Relaxed structures from a DFT study of these cases:
- a C vacancy with 3 N in place of 3 Si beside it near the interface of SiO2 on the polar faces of 4H-SiC
- a C vacancy near the interface of SiO2 on the polar faces of 4H-SiC

They can include metastable forms and reference structures, such as a clean host or a free molecule. Learned potentials proposed many of the starting structures, and made any amorphous part.

A periodic cell (C90H8N3O63Si117, charge -2, net moment 1 μB), relaxed in r2SCAN:
281
Lattice="11.0972 0 0 -0.4268 11.089 0 -0.8096 0.6209 25.9901" pbc="T T T"
C 4.046 4.601 0.504
C 4.913 1.6 0.636
C 3.153 7.588 0.623
C 7.939 1.003 0.734
C 1.865 2.347 0.747
C 0.952 5.264 0.725
C 6.14 6.824 0.697
C 8.252 8.991 0.695
C 2.297 10.523 0.744
C 10.826 0.075 0.757
C 9.991 3.014 0.782
C 7.013 3.851 0.775
C 9.159 6.025 0.815
C 0.157 8.251 0.79
C 5.285 9.777 0.769
Si 3.606 2.863 1.232
Si 2.735 5.817 1.172
Si 5.721 5.091 1.302
Si 4.86 8.047 1.332
Si 1.871 8.781 1.333
Si 7.011 10.284 1.275
Si 1.436 0.625 1.37
Si 6.575 2.138 1.351
Si 0.584 3.542 1.384
Si 8.713 4.276 1.402
Si -0.249 6.547 1.432
Si 7.833 7.284 1.356
Si 9.959 9.462 1.375
Si 4.015 11.005 1.352
Si 9.607 1.33 1.501
C 3.599 2.863 3.146
C 2.73 5.806 3.113
C 1.438 0.632 3.24
C 6.569 2.113 3.23
C 5.71 5.07 3.193
C 7.853 7.281 3.233
C 4.86 8.03 3.206
C 1.878 8.766 3.21
C 9.973 9.485 3.249
C 7.011 10.276 3.187
C 4.013 10.996 3.221
C 9.57 1.355 3.332
C 0.591 3.572 3.253
C 8.706 4.311 3.27
C -0.25 6.533 3.278
Si 3.157 1.14 3.838
Si 2.316 4.087 3.817
Si 4.43 6.298 3.826
Si 1.471 7.032 3.842
Si 6.57 8.536 3.842
Si 3.582 9.263 3.85
Si 6.147 0.395 3.864
Si 0.18 1.859 3.922
Si 8.26 2.592 3.923
Si 5.287 3.345 3.853
Si 10.415 4.806 3.898
Si 7.416 5.556 3.869
Si 9.559 7.769 3.893
Si 0.594 9.988 3.872
Si 8.703 10.717 3.905
C 6.142 0.381 5.743
C 3.151 1.132 5.712
C 5.287 3.337 5.744
C 2.317 4.086 5.707
C 4.439 6.294 5.722
C 1.465 7.03 5.722
C 6.571 8.536 5.735
C 3.582 9.252 5.722
C 0.165 1.865 5.787
C 8.242 2.588 5.812
C 10.403 4.815 5.767
C 7.42 5.561 5.754
C 9.562 7.776 5.768
C 0.597 9.991 5.755
C 8.703 10.725 5.779
Si 1.458 0.636 6.386
Si 9.546 1.364 6.419
Si 3.585 2.837 6.383
Si 0.614 3.602 6.372
Si 8.692 4.321 6.411
Si 5.715 5.057 6.388
Si 2.737 5.801 6.369
Si -0.24 6.543 6.376
Si 7.843 7.297 6.376
Si 4.861 8.024 6.361
Si 1.886 8.752 6.371
Si 9.991 9.503 6.408
Si 6.992 10.258 6.406
Si 4 10.987 6.357
Si 6.511 2.083 6.459
C 3.584 2.82 8.236
C 0.615 3.616 8.228
C 2.741 5.804 8.245
C -0.234 6.554 8.246
C 7.844 7.312 8.244
C 4.874 8.016 8.239
C 1.884 8.741 8.248
C 3.988 10.967 8.191
C 1.458 0.642 8.253
C 9.547 1.369 8.292
C 8.694 4.317 8.291
C 5.727 5.05 8.272
C 9.996 9.519 8.287
C 6.999 10.278 8.291
C 6.466 2.053 8.37
Si 9.142 6.091 8.844
Si 2.321 10.476 8.841
Si 1.899 2.395 8.872
Si 10.043 3.087 8.872
Si 6.957 3.752 8.928
Si 4.002 4.534 8.879
Si 1.046 5.321 8.907
Si 6.145 6.786 8.895
Si 3.18 7.517 8.903
Si 0.187 8.279 8.902
Si 8.272 9.044 8.909
Si 5.271 9.765 8.857
Si -0.655 11.258 8.923
Si 7.82 0.936 8.986
Si 4.698 1.516 9.256
C 10.157 3.097 10.725
C 9.173 6.139 10.687
C 2.564 10.547 10.733
C 2.17 2.499 10.767
C 7.055 3.646 10.815
C 3.972 4.367 10.771
C 1.068 5.347 10.813
C 6.144 6.771 10.783
C 3.212 7.499 10.807
C 0.233 8.326 10.789
C 8.255 9.115 10.797
C 5.18 9.901 10.76
C 4.063 11.007 10.799
C -0.542 11.311 10.808
C 7.846 1.104 10.941
N 3.657 2.861 10.959
Si 8.802 4.338 11.126
Si 1.717 0.736 11.419
Si 5.735 4.931 11.404
Si -0.22 6.576 11.408
Si 7.864 7.308 11.393
Si 4.881 8.089 11.447
Si 1.991 8.824 11.404
Si 10.043 9.582 11.391
Si 6.925 10.388 11.437
Si 9.667 1.451 11.478
N 6.902 2.235 11.524
Si 0.744 3.614 11.472
Si 2.798 5.74 11.463
C 8.813 4.358 12.841
C 6.687 2.198 13.114
C 1.606 0.68 13.293
C 5.834 5.082 13.256
C -0.232 6.555 13.308
C 7.922 7.283 13.284
C 1.946 8.835 13.285
C 10.035 9.574 13.252
C 7.002 10.297 13.319
C 9.658 1.458 13.432
C 0.641 3.622 13.422
C 2.824 5.831 13.371
C 4.933 8.094 13.402
Si 7.668 5.434 13.791
Si 9.628 7.825 13.836
N 4.072 10.982 13.763
Si 6.163 0.477 13.875
Si 8.405 2.88 13.859
Si 5.365 3.4 13.94
Si 10.272 4.793 13.87
Si 4.58 6.303 13.902
Si 1.494 7.084 13.891
Si 0.654 10.057 13.869
Si 8.742 10.802 13.906
Si 0.314 1.873 13.99
C 3.644 2.905 13.964
Si 6.677 8.543 13.954
Si 3.269 1.156 14.133
Si 2.337 4.141 14.132
Si 3.61 9.294 14.061
C 8.774 4.421 15.151
H 1.336 7.199 15.338
O 6.281 0.774 15.48
O 4.839 6.164 15.536
O 9.556 7.961 15.472
O 0.596 10.162 15.53
O 8.743 10.547 15.544
O 5.855 3.683 15.558
O 7.011 8.591 15.598
O 2.967 0.813 15.738
O 0.464 1.638 15.666
O 1.833 4.61 15.691
O 3.339 8.933 15.662
Si 8.517 9.037 16.108
H 8.731 4.458 16.238
Si 1.491 0.467 16.253
Si 5.271 4.886 16.455
Si 6.277 0.892 17.069
H 10.442 1.808 17.099
Si 2.441 5.137 17.079
Si 3.11 8.257 17.116
O 2.537 6.748 17.157
O 3.914 4.472 17.263
O 7.491 1.895 17.393
O 4.931 1.56 17.709
O 6.269 5.335 17.659
O 8.827 9.009 17.681
O 6.078 10.493 17.716
O 4.573 8.244 17.788
O 1.116 11.456 17.87
O 10.071 1.615 17.975
O 2.105 9.095 18.086
Si 8.664 2.219 18.428
O 1.585 4.64 18.372
Si 5.625 9.173 18.548
O 8.768 3.836 18.601
O 8.982 6.546 18.741
Si 8.423 8.061 18.917
O 6.815 8.163 18.973
Si 1.488 10.308 18.958
Si 4.57 2.285 19.113
Si 5.871 5.12 19.237
O 2.993 2.608 19.291
O 5.454 3.576 19.444
Si 8.702 5.153 19.532
Si 1.908 3.735 19.67
H 4.818 6.024 19.699
O 0.115 9.977 19.74
O 8.224 1.471 19.803
O 4.959 9.678 19.921
O 7.209 5.32 20.141
O 2.552 10.69 20.15
O 0.521 3.074 20.201
O 4.995 1.236 20.266
O 9.019 8.665 20.285
Si 4.105 10.83 20.627
O 9.777 4.94 20.722
O 2.466 4.652 20.924
Si -1 9.71 20.866
Si 8.705 1.199 21.31
Si -0.517 3.659 21.313
O 9.303 11.029 21.372
O 9.539 2.52 21.756
O 1.045 6.705 21.766
O -0.28 9.008 22.137
O 7.377 0.961 22.233
Si 1.664 5.261 22.196
O 4.543 10.706 22.186
O 0.421 4.238 22.525
Si 0.167 7.613 22.782
Si 5.637 11.535 23.062
O 9.941 6.759 23.21
O 2.531 5.539 23.532
O 5.224 1.569 23.837
O 8.815 4.417 24.094
O 1.112 7.881 24.074
O 4.051 3.672 24.208
O 2.617 1.534 24.349
O 9.746 1.995 24.316
O 5.079 5.95 24.315
O 3.919 8.138 24.267
O 6.655 8.219 24.274
O 2.368 10.072 24.322
O 8.693 10.339 24.331
O 6.151 10.629 24.284
O -0.018 11.208 24.327
Si 9.566 5.835 24.476
Si 3.668 5.153 24.622
Si 4.057 2.177 24.748
Si 5.307 7.476 24.826
Si 2.425 8.521 24.773
Si 7.295 9.643 24.835
Si 1.484 11.278 24.897
Si 9.615 11.59 24.889
Si 8.779 3.084 25.05
O 7.429 2.102 25.323
O -0.117 5.629 25.283
O 8.51 6.709 25.352
H 0.972 2.984 25.642
H 6.241 4.463 25.671
H -0.679 8.825 25.685
H 4.451 10.406 25.667

A periodic cell (C90H8N3O63Si117, charge -1, net moment 2 μB), relaxed in r2SCAN:
281
Lattice="11.0972 0 0 -0.4268 11.089 0 -0.8096 0.6209 25.9901" pbc="T T T"
C 4.055 4.587 0.508
C 4.921 1.587 0.64
C 3.163 7.572 0.625
C 7.95 0.99 0.733
C 0.962 5.25 0.73
C 6.151 6.809 0.696
C 8.263 8.976 0.692
C 2.306 10.508 0.746
C 10.837 0.061 0.757
C 1.876 2.334 0.754
C 10.004 3.001 0.786
C 7.025 3.838 0.776
C 9.171 6.012 0.817
C 0.167 8.235 0.791
C 5.295 9.763 0.769
Si 3.617 2.85 1.233
Si 2.745 5.801 1.174
Si 6.586 2.125 1.346
Si 5.732 5.077 1.3
Si 4.871 8.031 1.326
Si 1.88 8.764 1.33
Si 7.023 10.269 1.266
Si 4.024 10.99 1.348
Si 1.446 0.611 1.369
Si 0.596 3.529 1.388
Si 8.726 4.263 1.4
Si -0.238 6.533 1.435
Si 7.844 7.269 1.352
Si 9.97 9.448 1.371
Si 9.62 1.315 1.497
C 2.74 5.787 3.125
C 1.45 0.618 3.245
C 6.581 2.1 3.23
C 3.611 2.847 3.155
C 5.72 5.054 3.197
C 7.864 7.266 3.234
C 4.872 8.012 3.203
C 1.885 8.749 3.211
C 9.985 9.47 3.25
C 7.024 10.26 3.181
C 4.022 10.98 3.222
C 9.584 1.341 3.331
C 0.606 3.559 3.265
C 8.72 4.3 3.272
C -0.238 6.518 3.285
Si 6.161 0.378 3.848
Si 3.168 1.127 3.837
Si 2.332 4.068 3.829
Si 4.441 6.281 3.825
Si 1.482 7.015 3.845
Si 6.581 8.521 3.834
Si 3.591 9.241 3.836
Si 0.192 1.846 3.922
Si 8.276 2.579 3.912
Si 5.298 3.33 3.852
Si 10.427 4.792 3.902
Si 7.426 5.542 3.868
Si 9.569 7.755 3.891
Si 0.605 9.975 3.869
Si 8.715 10.703 3.898
C 6.157 0.363 5.729
C 3.166 1.115 5.722
C 2.338 4.06 5.741
C 4.449 6.274 5.727
C 1.476 7.011 5.732
C 6.579 8.521 5.731
C 3.589 9.223 5.707
C 0.178 1.852 5.793
C 8.262 2.576 5.803
C 5.301 3.319 5.755
C 10.418 4.8 5.779
C 7.427 5.546 5.76
C 9.571 7.764 5.771
C 0.608 9.979 5.76
C 8.714 10.713 5.776
Si 4.015 10.95 6.312
Si 1.467 0.625 6.388
Si 9.559 1.351 6.413
Si 6.541 2.065 6.426
Si 3.611 2.809 6.407
Si 0.625 3.584 6.385
Si 8.702 4.309 6.409
Si 5.723 5.043 6.392
Si 2.751 5.785 6.38
Si -0.234 6.532 6.379
Si 7.85 7.285 6.373
Si 4.871 8.005 6.351
Si 1.894 8.736 6.365
Si 9.999 9.492 6.405
Si 7.006 10.242 6.394
C 4.002 10.898 8.139
C 7.846 7.305 8.244
C 4.879 7.993 8.234
C 1.887 8.732 8.247
C 1.469 0.641 8.267
C 9.56 1.363 8.29
C 6.501 2.029 8.336
C 3.625 2.774 8.311
C 0.632 3.603 8.251
C 8.695 4.307 8.291
C 5.726 5.035 8.29
C 2.751 5.785 8.267
C -0.233 6.549 8.251
C 10.001 9.515 8.286
C 7.009 10.264 8.282
Si 9.14 6.088 8.845
Si 5.292 9.727 8.839
Si 2.323 10.466 8.832
Si 1.908 2.385 8.911
Si 10.041 3.084 8.876
Si 6.958 3.738 8.925
Si 4.011 4.524 8.914
Si 1.041 5.323 8.919
Si 6.15 6.778 8.897
Si 3.182 7.516 8.904
Si 0.186 8.278 8.903
Si 8.279 9.037 8.908
Si -0.652 11.254 8.924
Si 7.845 0.919 8.978
Si 4.799 1.392 9.075
C 10.112 3.119 10.729
C 9.154 6.156 10.688
C 5.174 9.931 10.739
C 2.563 10.598 10.719
C 2.088 2.565 10.824
C 7.019 3.652 10.812
C 3.911 4.447 10.823
C 1.04 5.38 10.823
C 6.127 6.792 10.785
C 3.194 7.548 10.808
C 0.224 8.354 10.79
C 8.246 9.129 10.796
C 4.065 11.047 10.756
C -0.554 11.332 10.81
C 7.838 1.114 10.935
N 3.505 3.018 11.107
Si 8.766 4.358 11.127
Si 1.691 0.764 11.424
Si 5.717 4.96 11.413
Si -0.246 6.607 11.412
Si 7.85 7.327 11.396
Si 4.866 8.118 11.45
Si 1.98 8.865 11.406
Si 10.031 9.603 11.396
Si 6.919 10.405 11.434
Si 9.649 1.469 11.483
N 6.885 2.243 11.522
Si 0.667 3.662 11.486
Si 2.753 5.819 11.475
C 8.788 4.379 12.843
C 6.673 2.212 13.11
C 1.584 0.702 13.289
C 5.818 5.106 13.257
C -0.254 6.58 13.311
C 7.904 7.304 13.286
C 1.931 8.863 13.285
C 10.021 9.597 13.256
C 6.987 10.315 13.315
C 9.639 1.479 13.434
C 0.611 3.648 13.426
C 2.803 5.865 13.375
C 4.919 8.117 13.4
N 4.054 11.001 13.748
Si 7.651 5.458 13.797
Si 9.608 7.85 13.842
Si 6.15 0.492 13.879
C 3.624 2.924 13.861
Si 8.387 2.901 13.864
Si 5.361 3.42 13.92
Si 10.242 4.821 13.877
Si 4.564 6.329 13.907
Si 1.468 7.116 13.898
Si 0.638 10.081 13.874
Si 8.725 10.821 13.912
Si 0.292 1.895 13.996
Si 6.663 8.563 13.958
Si 3.249 1.164 14.106
Si 2.306 4.176 14.116
Si 3.594 9.313 14.066
C 8.749 4.442 15.156
H 1.309 7.23 15.344
O 6.261 0.783 15.48
O 5.793 3.677 15.544
O 4.832 6.177 15.534
O 9.541 7.984 15.474
O 0.605 10.198 15.531
O 8.727 10.565 15.546
O 6.996 8.61 15.597
O 2.957 0.89 15.72
O 0.453 1.665 15.665
O 1.851 4.602 15.685
O 3.327 8.952 15.662
Si 8.5 9.056 16.119
H 8.709 4.478 16.243
Si 1.492 0.505 16.257
Si 5.258 4.897 16.457
Si 6.272 0.894 17.075
H 10.43 1.828 17.107
Si 2.433 5.149 17.085
O 2.523 6.761 17.137
Si 3.1 8.27 17.119
O 3.906 4.489 17.267
O 7.487 1.9 17.386
O 6.273 5.33 17.645
O 4.925 1.556 17.714
O 8.815 9.023 17.686
O 6.078 10.491 17.707
O 4.565 8.25 17.782
O 1.132 11.479 17.868
O 10.061 1.612 17.977
O 2.094 9.108 18.082
Si 8.656 2.224 18.432
O 1.574 4.647 18.367
Si 5.621 9.175 18.548
O 8.765 3.841 18.593
O 8.98 6.553 18.734
Si 8.417 8.066 18.921
O 6.808 8.162 18.97
Si 1.484 10.322 18.961
Si 4.566 2.288 19.118
Si 5.874 5.122 19.23
O 2.99 2.619 19.279
O 5.458 3.577 19.432
Si 8.704 5.159 19.528
Si 1.904 3.74 19.669
H 4.818 6.027 19.679
O 0.105 9.994 19.73
O 8.214 1.476 19.805
O 4.953 9.688 19.914
O 7.21 5.326 20.132
O 0.517 3.077 20.197
O 2.547 10.696 20.152
O 4.986 1.244 20.274
O 9.016 8.669 20.285
Si 4.1 10.836 20.631
O 9.778 4.944 20.716
O 2.466 4.655 20.919
Si -1.002 9.716 20.864
Si 8.702 1.202 21.311
Si -0.519 3.662 21.311
O 9.301 11.034 21.371
O 9.535 2.526 21.754
O 1.053 6.707 21.765
O -0.275 9.009 22.128
O 7.378 0.959 22.237
Si 1.667 5.262 22.195
O 4.543 10.704 22.188
O 0.421 4.241 22.522
Si 0.172 7.615 22.778
Si 5.641 11.526 23.065
O 9.952 6.757 23.213
O 2.535 5.534 23.533
O 5.234 1.556 23.851
O 8.829 4.41 24.099
O 1.116 7.882 24.073
O 4.051 3.659 24.209
O 9.763 1.984 24.317
O 5.088 5.932 24.318
O 3.928 8.121 24.268
O 6.666 8.202 24.274
O 2.387 10.062 24.329
O 8.702 10.326 24.33
O 6.159 10.611 24.281
O -0.007 11.187 24.328
O 2.621 1.523 24.354
Si 9.581 5.828 24.476
Si 3.673 5.141 24.619
Si 4.061 2.166 24.749
Si 5.318 7.46 24.822
Si 2.434 8.507 24.77
Si 7.304 9.627 24.829
Si 1.494 11.264 24.896
Si 9.626 11.576 24.884
Si 8.796 3.073 25.048
O 7.446 2.089 25.325
O -0.103 5.617 25.289
O 8.527 6.702 25.356
H 0.983 2.973 25.649
H 6.253 4.452 25.672
H -0.67 8.804 25.687
H 4.458 10.392 25.666

A periodic cell (C90H8N3O63Si117, charge -3), relaxed in r2SCAN:
281
Lattice="11.0972 0 0 -0.4268 11.089 0 -0.8096 0.6209 25.9901" pbc="T T T"
C 4.049 4.594 0.501
C 4.916 1.594 0.632
C 3.156 7.582 0.62
C 7.942 0.997 0.734
C 1.869 2.341 0.746
C 0.955 5.257 0.725
C 6.144 6.816 0.692
C 8.255 8.984 0.691
C 2.3 10.517 0.74
C 10.829 0.068 0.754
C 9.995 3.008 0.78
C 7.017 3.844 0.77
C 9.162 6.018 0.814
C 0.159 8.243 0.784
C 5.289 9.771 0.764
Si 3.61 2.856 1.235
Si 2.739 5.81 1.174
Si 5.725 5.083 1.303
Si 4.865 8.041 1.332
Si 1.872 8.774 1.332
Si 7.013 10.277 1.278
Si 1.44 0.619 1.373
Si 6.578 2.132 1.353
Si 0.588 3.534 1.388
Si 8.716 4.269 1.403
Si -0.247 6.54 1.433
Si 7.836 7.277 1.357
Si 9.963 9.455 1.376
Si 4.019 10.998 1.351
Si 9.611 1.323 1.502
C 3.603 2.853 3.146
C 2.733 5.796 3.109
C 1.441 0.624 3.24
C 6.572 2.105 3.228
C 5.714 5.061 3.19
C 7.856 7.273 3.23
C 4.865 8.021 3.199
C 1.879 8.757 3.204
C 9.976 9.478 3.246
C 7.015 10.267 3.184
C 4.016 10.987 3.216
C 9.574 1.347 3.33
C 0.594 3.565 3.254
C 8.71 4.303 3.268
C -0.248 6.526 3.275
Si 3.161 1.13 3.844
Si 2.32 4.077 3.823
Si 4.433 6.288 3.825
Si 1.474 7.022 3.842
Si 6.572 8.528 3.843
Si 3.584 9.25 3.848
Si 6.149 0.385 3.865
Si 0.184 1.85 3.926
Si 8.263 2.582 3.925
Si 5.29 3.336 3.856
Si 10.418 4.799 3.901
Si 7.419 5.548 3.87
Si 9.562 7.762 3.894
Si 0.598 9.98 3.874
Si 8.706 10.709 3.908
C 6.143 0.369 5.74
C 3.158 1.117 5.715
C 5.29 3.324 5.744
C 2.322 4.071 5.71
C 4.44 6.277 5.713
C 1.466 7.015 5.715
C 6.571 8.524 5.73
C 3.583 9.232 5.708
C 0.169 1.853 5.788
C 8.247 2.578 5.81
C 10.407 4.805 5.767
C 7.422 5.551 5.752
C 9.564 7.768 5.767
C 0.601 9.979 5.753
C 8.705 10.715 5.778
Si 1.469 0.624 6.397
Si 9.55 1.354 6.423
Si 3.591 2.822 6.397
Si 0.62 3.59 6.377
Si 8.694 4.312 6.413
Si 5.715 5.047 6.389
Si 2.74 5.79 6.369
Si -0.237 6.535 6.377
Si 7.843 7.29 6.377
Si 4.858 8.01 6.357
Si 1.893 8.74 6.371
Si 9.996 9.496 6.409
Si 6.99 10.249 6.411
Si 4.002 10.964 6.359
Si 6.515 2.071 6.461
C 0.622 3.613 8.232
C 2.744 5.798 8.244
C -0.231 6.555 8.246
C 7.846 7.312 8.243
C 4.874 8.005 8.227
C 1.89 8.736 8.241
C 3.996 10.944 8.186
C 1.471 0.64 8.259
C 9.555 1.366 8.294
C 3.598 2.81 8.252
C 8.698 4.316 8.29
C 5.73 5.047 8.272
C 10.002 9.519 8.287
C 7.001 10.276 8.289
C 6.477 2.051 8.361
Si 9.145 6.093 8.843
Si 1.91 2.391 8.884
Si 10.047 3.087 8.872
Si 6.958 3.748 8.926
Si 4.006 4.53 8.887
Si 1.049 5.321 8.908
Si 6.144 6.787 8.894
Si 3.183 7.517 8.898
Si 0.197 8.284 8.903
Si 8.274 9.048 8.911
Si 5.27 9.751 8.864
Si 2.337 10.468 8.859
Si -0.642 11.259 8.928
Si 7.824 0.934 8.985
Si 4.723 1.475 9.258
C 10.15 3.11 10.726
C 9.175 6.152 10.687
C 2.593 10.581 10.748
C 2.167 2.529 10.785
C 7.05 3.66 10.813
C 3.962 4.403 10.778
C 1.067 5.362 10.814
C 6.145 6.783 10.784
C 3.213 7.525 10.806
C 0.241 8.343 10.791
C 8.263 9.126 10.797
C 5.184 9.917 10.755
C -0.535 11.325 10.813
C 7.847 1.114 10.938
C 4.107 11.09 10.893
N 3.631 2.914 10.987
Si 8.797 4.351 11.123
Si 1.739 0.752 11.427
Si 5.73 4.949 11.403
Si -0.218 6.593 11.405
Si 7.864 7.322 11.388
Si 4.884 8.119 11.436
Si 2.004 8.861 11.401
Si 10.048 9.595 11.389
Si 6.916 10.397 11.428
Si 9.667 1.459 11.472
N 6.911 2.252 11.524
Si 0.736 3.628 11.472
Si 2.796 5.771 11.461
C 8.809 4.369 12.84
C 6.681 2.209 13.106
C 1.605 0.69 13.306
C 5.83 5.093 13.259
C -0.235 6.565 13.307
C 7.918 7.294 13.283
C 1.943 8.842 13.291
C 10.032 9.585 13.254
C 6.994 10.306 13.314
C 9.652 1.468 13.429
C 0.636 3.632 13.426
C 2.818 5.842 13.374
C 4.927 8.102 13.407
Si 7.664 5.445 13.789
Si 9.625 7.836 13.831
N 4.06 10.976 13.84
Si 6.147 0.485 13.856
Si 8.398 2.889 13.852
Si 5.362 3.407 13.934
Si 10.267 4.805 13.869
Si 4.573 6.314 13.9
Si 1.489 7.095 13.891
Si 6.67 8.553 13.949
Si 0.652 10.066 13.87
Si 8.732 10.813 13.899
Si 0.306 1.881 13.989
C 3.643 2.911 13.982
Si 2.335 4.148 14.129
Si 3.603 9.297 14.075
Si 3.264 1.16 14.152
C 8.771 4.434 15.15
H 1.327 7.201 15.34
O 6.308 0.799 15.467
O 4.823 6.167 15.541
O 9.554 7.969 15.471
O 0.59 10.168 15.537
O 8.738 10.556 15.542
O 5.856 3.69 15.56
O 7.007 8.598 15.599
O 0.438 1.643 15.672
O 1.83 4.614 15.694
O 3.322 8.916 15.676
O 2.945 0.845 15.766
Si 8.514 9.045 16.1
H 8.727 4.472 16.237
Si 1.47 0.477 16.257
Si 5.264 4.889 16.451
Si 6.271 0.901 17.052
H 10.423 1.804 17.081
Si 2.437 5.133 17.081
Si 3.096 8.25 17.126
O 2.525 6.743 17.185
O 3.912 4.473 17.272
O 7.476 1.905 17.408
O 4.925 1.566 17.701
O 6.262 5.342 17.659
O 8.825 9.016 17.677
O 6.061 10.499 17.705
O 4.56 8.241 17.802
O 1.093 11.455 17.878
O 10.063 1.625 17.966
O 2.095 9.092 18.1
Si 8.659 2.223 18.429
O 1.578 4.629 18.372
Si 5.618 9.179 18.54
O 8.764 3.84 18.61
O 8.978 6.553 18.747
Si 8.418 8.071 18.911
O 6.811 8.172 18.967
Si 1.481 10.311 18.961
Si 4.569 2.288 19.105
Si 5.864 5.124 19.233
O 2.99 2.604 19.297
O 5.449 3.579 19.445
Si 8.695 5.159 19.535
Si 1.904 3.73 19.671
H 4.812 6.026 19.701
O 8.231 1.47 19.807
O 0.115 9.978 19.756
O 4.962 9.684 19.92
O 7.201 5.325 20.141
O 2.551 10.698 20.149
O 0.516 3.073 20.207
O 4.999 1.24 20.258
O 9.009 8.674 20.282
Si 4.105 10.837 20.622
O 9.772 4.944 20.725
O 2.463 4.649 20.924
Si 10.091 9.71 20.873
Si 8.705 1.201 21.314
Si -0.522 3.663 21.316
O 9.303 11.032 21.381
O 9.534 2.525 21.759
O 1.044 6.703 21.765
O -0.292 9 22.142
O 7.374 0.963 22.232
Si 1.664 5.26 22.197
O 4.54 10.713 22.182
O 0.418 4.24 22.526
Si 0.165 7.607 22.785
Si 5.636 11.535 23.063
O 9.942 6.75 23.21
O 2.532 5.538 23.53
O 5.227 1.569 23.838
O 8.822 4.407 24.089
O 1.115 7.877 24.071
O 4.045 3.666 24.198
O 2.619 1.526 24.342
O 9.751 1.987 24.313
O 5.079 5.944 24.308
O 3.92 8.131 24.262
O 6.655 8.214 24.268
O 2.368 10.065 24.316
O 8.692 10.335 24.326
O 6.152 10.62 24.276
O -0.015 11.2 24.323
Si 9.567 5.825 24.478
Si 3.669 5.147 24.623
Si 4.056 2.175 24.75
Si 5.309 7.469 24.825
Si 2.428 8.515 24.774
Si 7.296 9.637 24.835
Si 1.487 11.272 24.897
Si 9.618 11.582 24.89
Si 8.785 3.076 25.051
O 7.434 2.095 25.32
O -0.114 5.624 25.281
O 8.507 6.697 25.348
H 0.977 2.979 25.642
H 6.247 4.454 25.667
H -0.68 8.815 25.68
H 4.454 10.401 25.662
